Relaxed crystal structures

MgTi4N4 (I4/m), relaxed in r2SCAN:
{"group": "I4/m", "cell": {"a": 6.787, "c": 4.174}, "sites": [["Ti", "8h", 0.1838, 0.3867, 0], ["Mg", "2a", 0, 0, 0], ["N", "8h", 0.1024, 0.6978, 0]]}

MgNb4N4 (R-3m), relaxed in r2SCAN:
{"group": "R-3m", "cell": {"a": 3.043, "c": 38.646}, "sites": [["Mg", "3a", 0, 0, 0], ["Nb", "6c", 0, 0, 0.7344], ["Nb", "6c", 0, 0, 0.1362], ["N", "6c", 0, 0, 0.3678], ["N", "6c", 0, 0, 0.4365]]}

LiTi4N4 (I4/m), relaxed in PBEsol:
{"group": "I4/m", "cell": {"a": 6.719, "c": 4.113}, "sites": [["Ti", "8h", 0.1808, 0.3816, 0], ["Li", "2a", 0, 0, 0], ["N", "8h", 0.1054, 0.695, 0]]}

LiTi4N4 (I4/mmm), relaxed in PBEsol:
{"group": "I4/mmm", "cell": {"a": 2.948, "c": 20.765}, "sites": [["Li", "2a", 0, 0, 0], ["Ti", "4e", 0, 0, 0.3995], ["Ti", "4e", 0, 0, 0.1989], ["N", "4e", 0, 0, 0.0962], ["N", "4e", 0, 0, 0.3016]]}

MgSc4N4 (I4/mmm), relaxed in r2SCAN:
{"group": "I4/mmm", "cell": {"a": 3.172, "c": 22.28}, "sites": [["Mg", "2a", 0, 0, 0], ["Sc", "4e", 0, 0, 0.3994], ["Sc", "4e", 0, 0, 0.1997], ["N", "4e", 0, 0, 0.0986], ["N", "4e", 0, 0, 0.301]]}

Sc4AlN4 (I4/mmm), relaxed in PBEsol:
{"group": "I4/mmm", "cell": {"a": 3.163, "c": 21.034}, "sites": [["Al", "2a", 0, 0, 0], ["Sc", "4e", 0, 0, 0.4058], ["Sc", "4e", 0, 0, 0.1977], ["N", "4e", 0, 0, 0.0914], ["N", "4e", 0, 0, 0.3036]]}

Sc4AlN4 (I4/mmm), relaxed in r2SCAN:
{"group": "I4/mmm", "cell": {"a": 3.187, "c": 21.108}, "sites": [["Al", "2a", 0, 0, 0], ["Sc", "4e", 0, 0, 0.407], ["Sc", "4e", 0, 0, 0.1974], ["N", "4e", 0, 0, 0.0913], ["N", "4e", 0, 0, 0.3037]]}

CuSc4N4 (I4/mmm), relaxed in r2SCAN:
{"group": "I4/mmm", "cell": {"a": 3.179, "c": 20.833}, "sites": [["Cu", "2a", 0, 0, 0], ["Sc", "4e", 0, 0, 0.4092], ["Sc", "4e", 0, 0, 0.1967], ["N", "4e", 0, 0, 0.0906], ["N", "4e", 0, 0, 0.3043]]}

LiY4N4 (I4/mmm), relaxed in r2SCAN:
{"group": "I4/mmm", "cell": {"a": 3.448, "c": 22.943}, "sites": [["Li", "2a", 0, 0, 0], ["Y", "4e", 0, 0, 0.4081], ["Y", "4e", 0, 0, 0.1966], ["N", "4e", 0, 0, 0.0919], ["N", "4e", 0, 0, 0.3042]]}

MgTi4N4 (I4/mmm), relaxed in PBEsol:
{"group": "I4/mmm", "cell": {"a": 2.964, "c": 21.423}, "sites": [["Mg", "2a", 0, 0, 0], ["Ti", "4e", 0, 0, 0.3939], ["Ti", "4e", 0, 0, 0.1999], ["N", "4e", 0, 0, 0.1007], ["N", "4e", 0, 0, 0.299]]}

YSc4N4 (I4/m), relaxed in PBEsol:
{"group": "I4/m", "cell": {"a": 7.297, "c": 4.471}, "sites": [["Sc", "8h", 0.1821, 0.3896, 0], ["Y", "2a", 0, 0, 0], ["N", "8h", 0.1038, 0.6939, 0]]}

Sc4AlN4 (I4/m), relaxed in r2SCAN:
{"group": "I4/m", "cell": {"a": 6.954, "c": 4.467}, "sites": [["Sc", "8h", 0.1946, 0.3958, 0], ["Al", "2a", 0, 0, 0], ["N", "8h", 0.0953, 0.7113, 0]]}
